Relaxed structures: LaGa0.75Sc0.25O3/K0.5Ag0.5Nb0.75Sb0.25O3 on LaGaO3(001)

Each layer is strained to the substrate's lattice, and an alloy is one ordered cell. In a superlattice, the layers' middles were held while the interfaces relaxed.

Bulk LaGa0.75Sc0.25O3, strained in its (001) plane, started from a⁻a⁻c⁺ tilts (LaGa0.75Sc0.25O3), relaxed in r2SCAN:
{"group": "P-1", "cell": {"a": 5.509, "b": 5.509, "c": 7.95, "alpha": 90.03, "beta": 90.14, "gamma": 90.0}, "sites": [["Ga", "1a", 0, 0, 0], ["Ga", "1b", 0, 0, 0.5], ["Ga", "1e", 0.5, 0.5, 0], ["La", "2i", 0.0057, 0.4719, 0.754], ["La", "2i", 0.4922, 0.9754, 0.7551], ["O", "2i", 0.0752, 0.987, 0.2465], ["O", "2i", 0.2018, 0.7155, 0.5386], ["O", "2i", 0.2239, 0.7243, 0.9605], ["O", "2i", 0.275, 0.2236, 0.9608], ["O", "2i", 0.2823, 0.2031, 0.5394], ["O", "2i", 0.4301, 0.4897, 0.2424], ["Sc", "1h", 0.5, 0.5, 0.5]]}

Bulk LaGa0.75Sc0.25O3, strained in its (001) plane, started from a⁻a⁻c⁻ tilts (LaGa0.75Sc0.25O3), relaxed in r2SCAN:
{"group": "P-1", "cell": {"a": 5.509, "b": 5.509, "c": 7.949, "alpha": 90.03, "beta": 90.14, "gamma": 90.0}, "sites": [["Ga", "1a", 0, 0, 0], ["Ga", "1b", 0, 0, 0.5], ["Ga", "1e", 0.5, 0.5, 0], ["La", "2i", 0.0057, 0.4719, 0.754], ["La", "2i", 0.4922, 0.9754, 0.7551], ["O", "2i", 0.0752, 0.9869, 0.2465], ["O", "2i", 0.2018, 0.7154, 0.5386], ["O", "2i", 0.224, 0.7243, 0.9605], ["O", "2i", 0.275, 0.2237, 0.9608], ["O", "2i", 0.2823, 0.2031, 0.5394], ["O", "2i", 0.4301, 0.4897, 0.2424], ["Sc", "1h", 0.5, 0.5, 0.5]]}

Bulk K0.5Ag0.5Nb0.75Sb0.25O3, strained in its (001) plane, started from a⁻a⁻c⁺ tilts (K0.5Ag0.5Nb0.75Sb0.25O3), relaxed in r2SCAN:
{"group": "P-1", "cell": {"a": 5.509, "b": 5.509, "c": 7.985, "alpha": 90.0, "beta": 90.01, "gamma": 90.0}, "sites": [["Ag", "2i", 0.0025, 0.4954, 0.7511], ["K", "2i", 0.4957, 0.0056, 0.2499], ["Nb", "1a", 0, 0, 0], ["Nb", "1b", 0, 0, 0.5], ["Nb", "1e", 0.5, 0.5, 0], ["O", "2i", 0.0194, 0.0283, 0.7501], ["O", "2i", 0.224, 0.2763, 0.0256], ["O", "2i", 0.2268, 0.2747, 0.473], ["O", "2i", 0.2734, 0.7733, 0.4984], ["O", "2i", 0.2769, 0.7766, 0.0015], ["O", "2i", 0.4657, 0.482, 0.7495], ["Sb", "1h", 0.5, 0.5, 0.5]]}

Bulk K0.5Ag0.5Nb0.75Sb0.25O3, strained in its (001) plane, started from a⁻a⁻c⁻ tilts (K0.5Ag0.5Nb0.75Sb0.25O3), relaxed in r2SCAN:
{"group": "P-1", "cell": {"a": 5.509, "b": 5.509, "c": 8.009, "alpha": 90.0, "beta": 90.0, "gamma": 90.0}, "sites": [["Ag", "2i", 0.4999, 0.9999, 0.7514], ["K", "2i", 0, 0.5, 0.2503], ["Nb", "1a", 0, 0, 0], ["Nb", "1b", 0, 0, 0.5], ["Nb", "1e", 0.5, 0.5, 0], ["O", "2i", 0.0005, 0.9994, 0.7502], ["O", "2i", 0.2205, 0.2798, 0.9999], ["O", "2i", 0.2256, 0.7253, 0.4995], ["O", "2i", 0.2765, 0.2247, 0.5002], ["O", "2i", 0.2801, 0.7799, 0.0007], ["O", "2i", 0.4996, 0.501, 0.7496], ["Sb", "1h", 0.5, 0.5, 0.5]]}

A superlattice of the two layers (6 Ag, 10 Ga, 5 K, 13 La, 8 Nb, 72 O, 3 Sb and 3 Sc atoms), relaxed in r2SCAN:
120
Lattice="5.509 0 0 0 5.509 0 -0.0603 0.0138 47.7947" pbc="T T T"
O 4.092 1.311 -0.002
Nb 5.498 0.017 0.124
Ga 2.767 2.764 0.077
O 4.266 4.029 0.181
Ag 0.026 2.769 1.938
O 0.172 0.15 2.014
O 2.437 2.677 2.009
K 2.782 5.475 1.957
O 4.264 4.005 3.765
O 3.997 1.246 3.948
Nb 0 0.003 4.05
Sb 2.742 2.76 3.952
O 1.507 4.287 4.048
O 1.23 1.524 4.253
K 2.732 0.039 5.993
Ag 5.478 2.772 5.984
O 2.954 2.85 5.979
O 5.379 5.35 6.003
O 1.236 1.522 7.78
O 3.985 1.231 7.997
Nb 2.756 2.755 7.985
O 1.527 4.279 7.972
Nb 0.002 5.509 7.985
O 4.276 3.987 8.189
O 0.109 0.156 9.98
Ag 0.016 2.73 9.972
O 2.567 2.656 9.985
K 2.78 5.478 9.98
O 4.262 3.996 11.761
O 4.005 1.249 11.964
Sb 2.757 2.755 11.977
O 1.508 4.26 11.99
Nb 0.002 5.509 11.977
O 1.252 1.513 12.192
K 2.733 0.031 13.974
Ag -0.011 2.78 13.981
O 2.946 2.854 13.969
O 5.405 5.354 13.974
O 1.219 1.553 15.741
O 3.994 1.265 16.001
Nb 2.743 2.684 15.952
O 1.544 4.308 15.96
Nb 0.015 5.429 15.987
O 4.255 4.018 16.183
Ag 0.029 2.669 17.95
O 0.143 0.188 17.964
O 2.51 2.647 17.99
K 2.793 5.447 17.957
O 4.378 3.896 19.623
O 3.928 1.124 19.971
Sb 2.79 2.741 19.959
Nb 0.003 5.476 19.991
O 1.659 4.347 20.109
O 1.285 1.482 20.29
O 3.11 2.872 21.899
O 5.257 5.327 21.895
La 2.744 0.062 22.187
Ag -0.006 2.772 22.18
O 1.305 1.441 23.62
O 1.532 4.284 23.807
Ga 2.73 2.756 23.929
Ga 0.013 5.478 23.957
O 3.991 1.231 24.13
O 4.184 4.071 24.268
La -0.029 2.631 25.825
O 0.354 0.131 25.906
O 2.39 2.723 25.87
La 2.772 5.407 25.921
O 4.409 3.928 27.582
O 3.927 1.107 27.656
Ga -0.016 0.013 27.916
Sc 2.75 2.758 27.912
O 1.096 1.581 28.231
O 1.564 4.416 28.184
La 2.694 0.145 29.941
La 0.014 2.913 29.928
O 5.086 5.426 29.933
O 3.12 2.717 29.966
O 1.214 1.524 31.581
O 1.495 4.283 31.583
Ga 2.734 2.76 31.895
Ga -0.02 5.515 31.895
O 3.973 1.238 32.207
O 4.254 3.996 32.209
O 2.344 2.818 33.822
La 2.772 5.38 33.842
O 0.389 0.078 33.854
La 5.452 2.606 33.851
O 3.924 1.126 35.556
O 4.367 3.949 35.563
Sc 2.724 2.762 35.87
Ga -0.03 5.517 35.87
O 1.081 1.575 36.177
O 1.524 4.398 36.183
La 2.676 0.144 37.898
O 3.104 2.706 37.918
La -0.004 2.918 37.889
O 5.059 5.446 37.885
O 1.194 1.526 39.526
O 1.477 4.285 39.543
Ga 2.718 2.758 39.84
Ga -0.042 5.518 39.835
O 3.954 1.237 40.149
O 4.237 3.996 40.157
O 0.357 0.091 41.794
La 5.444 2.607 41.788
O 2.337 2.8 41.764
La 2.753 5.372 41.786
O 4.373 3.921 43.51
O 3.886 1.09 43.557
Sc 2.703 2.754 43.819
Ga -0.034 5.501 43.787
O 1.047 1.581 44.116
O 1.538 4.419 44.055
La 2.691 0.092 45.8
O 3.043 2.804 45.847
La -0.054 2.865 45.842
O 5.123 5.4 45.811
O 1.295 1.427 47.428
O 1.415 4.227 47.501
